Relaxed point defects in Cu3Ir2TaHf4Sn3Al2 (C2)

Each is one defect in a periodic cell, named by the atoms that it adds and removes. Nearby atoms may have rearranged, and its site needn't be the most stable one. Unless it was free, the lattice is the bulk crystal's, which may come from another functional.

One Cu vacancy (Al8Cu11Hf16Ir8Sn12Ta4, net moment 1 μB), relaxed in r2SCAN:
59
Lattice="-6.8566 6.1498 -6.8554 6.8566 6.1498 6.8554 6.8662 -6.1498 -6.8629" pbc="T T T"
Al 0.733 1.659 -11.529
Ir 1.377 0.033 -9.668
Hf -0.68 1.536 -8.937
Cu 4.147 -3.131 -8.261
Cu 4.152 3.017 -8.263
Hf 1.949 -1.524 -7.544
Sn 2.102 1.557 -7.512
Sn -4.729 4.642 -7.486
Hf 1.948 4.62 -7.526
Cu 0.005 3.111 -6.859
Sn 4.762 -1.538 -6.235
Hf 4.91 1.542 -6.188
Hf -1.939 4.62 -6.192
Sn 4.738 4.642 -6.232
Cu 2.732 -0.063 -5.462
Cu 2.717 6.087 -5.452
Hf 7.472 4.707 -4.896
Hf 7.523 -1.49 -4.789
Hf 0.69 1.536 -4.781
Al 7.555 1.594 -4.753
Hf 0.66 7.704 -4.773
Al 0.688 4.629 -4.741
Ir 5.486 -3.054 -4.112
Ir 5.487 3.119 -4.097
Ir -1.386 6.193 -4.088
Sn 3.436 7.611 -3.461
Ta 3.444 -1.562 -3.435
Sn 3.43 1.462 -3.402
Ta 10.284 1.516 -3.433
Sn -3.445 4.53 -3.444
Ta 3.422 4.588 -3.428
Ta -3.418 7.666 -3.43
Ir 8.252 0.043 -2.775
Ir 1.38 3.096 -2.751
Ir 1.38 9.269 -2.766
Al -0.723 1.659 -2.189
Al 6.178 -1.521 -2.122
Hf 6.207 1.554 -2.089
Al 6.178 4.632 -2.136
Hf -0.657 4.659 -2.074
Al -0.688 7.744 -2.11
Cu 4.15 -0.063 -1.41
Cu 4.135 6.087 -1.401
Hf 1.956 7.692 -0.675
Hf 1.753 1.451 -0.607
Sn 8.995 1.56 -0.619
Sn 2.104 4.612 -0.628
Cu 6.861 3.126 -0.004
Cu 0 6.211 0
Hf 11.97 1.451 0.6
Sn 4.728 1.56 0.612
Sn 4.764 7.707 0.65
Hf 4.917 4.625 0.681
Cu 2.719 3.019 1.399
Cu 2.714 9.167 1.4
Al 7.544 4.632 2.129
Ir 5.49 6.183 2.805
Sn 3.445 4.53 3.444
Hf 6.251 4.707 4.889
